Relaxed surfaces of Sc5As2Se (Pnma)

Miller indices refer to the conventional cell with roughly a = 10.7 Å, b = 8.2 Å, c = 7.2 Å. A slab's termination, or an adsorbate's site, needn't be the most stable one. Unless it was free, the lattice is the bulk crystal's, which may come from another functional.

A (011) slab with N added as an adsorbate (As16NSc40Se8), relaxed in RPBE with the first 42 atoms held:
65
Lattice="10.8541 0 0 0 11.0021 0 0 0 25.007" pbc="T T F"
As 3.525 3.959 6.315
As 1.902 9.46 6.315
Sc 2.325 1.23 6.549
Se 10.607 1.948 6.505
Sc 3.102 6.731 6.549
Se 5.674 7.449 6.505
Sc 5.383 2.055 6.927
Sc 0.044 7.556 6.927
Sc 0.805 4.395 7.078
Sc 4.622 9.896 7.078
Sc 6.077 4.991 7.686
Sc 10.204 10.493 7.686
As 7.247 0.252 8.112
Sc 8.654 2.88 8.094
As 9.034 5.753 8.112
Sc 7.627 8.381 8.094
As 3.582 1.058 8.945
As 1.845 6.56 8.945
Sc 3.136 3.908 9.101
Sc 2.291 9.409 9.101
Sc 0.719 1.916 9.268
Sc 4.708 7.418 9.268
Sc 6.158 2.462 9.861
Sc 10.123 7.963 9.861
Sc 0.02 4.742 10.038
Sc 5.407 10.243 10.038
Se 5.222 5 10.347
Se 0.205 10.501 10.347
Sc 7.808 5.401 10.658
Sc 8.474 10.902 10.658
As 8.988 2.791 10.827
As 7.293 8.292 10.827
As 1.866 3.356 11.68
As 3.561 8.857 11.68
Sc 3.047 0.746 11.849
Sc 2.381 6.247 11.849
Se 5.632 1.147 12.16
Se 10.649 6.648 12.16
Sc 10.834 1.405 12.469
Sc 5.447 6.906 12.469
Sc 4.696 3.684 12.646
Sc 0.731 9.185 12.646
Sc 10.115 4.24 13.245
Sc 6.192 9.724 13.215
Sc 7.769 2.212 13.392
Sc 8.567 7.734 13.406
As 7.232 5.081 13.574
As 9.02 10.587 13.558
As 1.805 0.403 14.389
Sc 2.165 3.282 14.414
Sc 3.229 8.862 14.401
As 3.589 6.134 14.468
N 4.161 3.038 14.701
Sc 4.783 1.119 14.779
Sc 0.669 6.683 14.82
Sc 10.038 1.782 15.434
Sc 6.231 7.316 15.432
Sc 5.437 4.207 15.635
Sc 10.802 9.617 15.583
Se 0.243 4.227 16.033
Sc 8.532 4.934 15.958
Se 5.189 9.731 16.028
Sc 7.765 10.456 15.951
As 7.337 2.234 16.187
As 8.957 7.707 16.187

A (011) slab with N added as an adsorbate (As16NSc40Se8), relaxed in RPBE with the first 42 atoms held:
65
Lattice="10.8541 0 0 0 11.0021 0 0 0 25.007" pbc="T T F"
As 3.525 3.959 6.315
As 1.902 9.46 6.315
Sc 2.325 1.23 6.549
Se 10.607 1.948 6.505
Sc 3.102 6.731 6.549
Se 5.674 7.449 6.505
Sc 5.383 2.055 6.927
Sc 0.044 7.556 6.927
Sc 0.805 4.395 7.078
Sc 4.622 9.896 7.078
Sc 6.077 4.991 7.686
Sc 10.204 10.493 7.686
As 7.247 0.252 8.112
Sc 8.654 2.88 8.094
As 9.034 5.753 8.112
Sc 7.627 8.381 8.094
As 3.582 1.058 8.945
As 1.845 6.56 8.945
Sc 3.136 3.908 9.101
Sc 2.291 9.409 9.101
Sc 0.719 1.916 9.268
Sc 4.708 7.418 9.268
Sc 6.158 2.462 9.861
Sc 10.123 7.963 9.861
Sc 0.02 4.742 10.038
Sc 5.407 10.243 10.038
Se 5.222 5 10.347
Se 0.205 10.501 10.347
Sc 7.808 5.401 10.658
Sc 8.474 10.902 10.658
As 8.988 2.791 10.827
As 7.293 8.292 10.827
As 1.866 3.356 11.68
As 3.561 8.857 11.68
Sc 3.047 0.746 11.849
Sc 2.381 6.247 11.849
Se 5.632 1.147 12.16
Se 10.649 6.648 12.16
Sc 10.834 1.405 12.469
Sc 5.447 6.906 12.469
Sc 4.696 3.684 12.646
Sc 0.731 9.185 12.646
Sc 10.11 4.237 13.243
Sc 6.145 9.739 13.221
Sc 7.722 2.222 13.378
Sc 8.56 7.729 13.41
As 7.326 5.067 13.485
As 9.016 10.578 13.55
As 1.829 0.41 14.381
Sc 2.174 3.287 14.415
As 3.584 5.904 14.371
Sc 3.227 8.779 14.402
Sc 4.758 1.126 14.809
Sc 0.668 6.684 14.811
Sc 10 1.785 15.439
Sc 6.223 7.219 15.585
Sc 10.851 9.637 15.564
Sc 5.443 4.115 15.688
Sc 7.762 10.38 15.939
Se 0.183 4.233 15.987
Se 5.172 9.714 16.003
As 7.312 2.094 16.146
Sc 8.367 5.026 16.148
As 9.045 7.756 16.176
N 6.491 5.502 16.584
